Relaxed structures: P4/nmm BiOI(001) on P4/nmm LaOBr(001)

1 cell of BiOI(001) on 1 of LaOBr(001), with [010] along [100]; the film is strained by +3.7% and +3.7% in the plane and −3.7% along its normal. The learned potential PET-MAD placed the film on the substrate, for up to three pairs of terminations. DFT then relaxed up to 6 Å on each side of the interface, with the rest of the substrate held and the rest of the film rigid, and the same atoms of each slab alone.

The interface (4 Bi, 6 Br, 4 I, 6 La and 10 O atoms), relaxed in r2SCAN+rVV10:
30
Lattice="4.1433 0 0 0 4.1433 0 0 0 51.2" pbc="T T F"
Br 2.07 0.003 6.798
La 0.003 2.072 8.386
O 0.007 0.002 9.583
O 2.076 2.072 9.581
La 2.073 0.003 10.784
Br 0 2.072 12.275
Br 2.072 0 14.3
La 0 2.072 15.794
O 0 0 16.988
O 2.072 2.072 16.988
La 2.072 0 18.183
Br 0 2.072 19.676
Br 2.072 0 21.701
La 0 2.071 23.19
O 0 0 24.387
O 2.072 2.071 24.387
La 2.072 0 25.576
Br 0 2.071 27.115
I 2.066 4.138 29.69
Bi 4.123 2.048 31.435
O 2.061 2.057 32.593
O 4.133 4.132 32.593
Bi 2.059 4.127 33.746
I 4.133 2.057 35.522
I 2.063 4.13 38.54
Bi 4.131 2.056 40.317
O 2.062 2.057 41.473
O 4.136 4.126 41.471
Bi 2.051 4.123 42.625
I 0.001 2.062 44.417

The strained slab of P4/nmm BiOI(001) alone (4 Bi, 4 I and 4 O atoms), relaxed in r2SCAN+rVV10:
12
Lattice="4.1433 0 0 0 4.1433 0 0 0 28" pbc="T T F"
I 2.089 4.142 6.613
Bi 4.11 2.045 8.407
O 2.069 2.054 9.561
O 4.134 4.132 9.559
Bi 2.06 4.127 10.716
I 4.133 2.057 12.492
I 2.063 4.13 15.51
Bi 4.132 2.056 17.287
O 2.062 2.057 18.444
O 4.136 4.126 18.441
Bi 2.052 4.123 19.595
I 0.001 2.062 21.387
